Relaxed crystal structures

Ge3Te4 (Fd-3m), relaxed in r2SCAN+rVV10:
{"group": "Fd-3m", "origin": 2, "cell": {"a": 11.919}, "sites": [["Ge", "8a", 0.125, 0.125, 0.125], ["Ge", "16d", 0.5, 0.5, 0.5], ["Te", "32e", 0.2532, 0.2532, 0.2532]]}
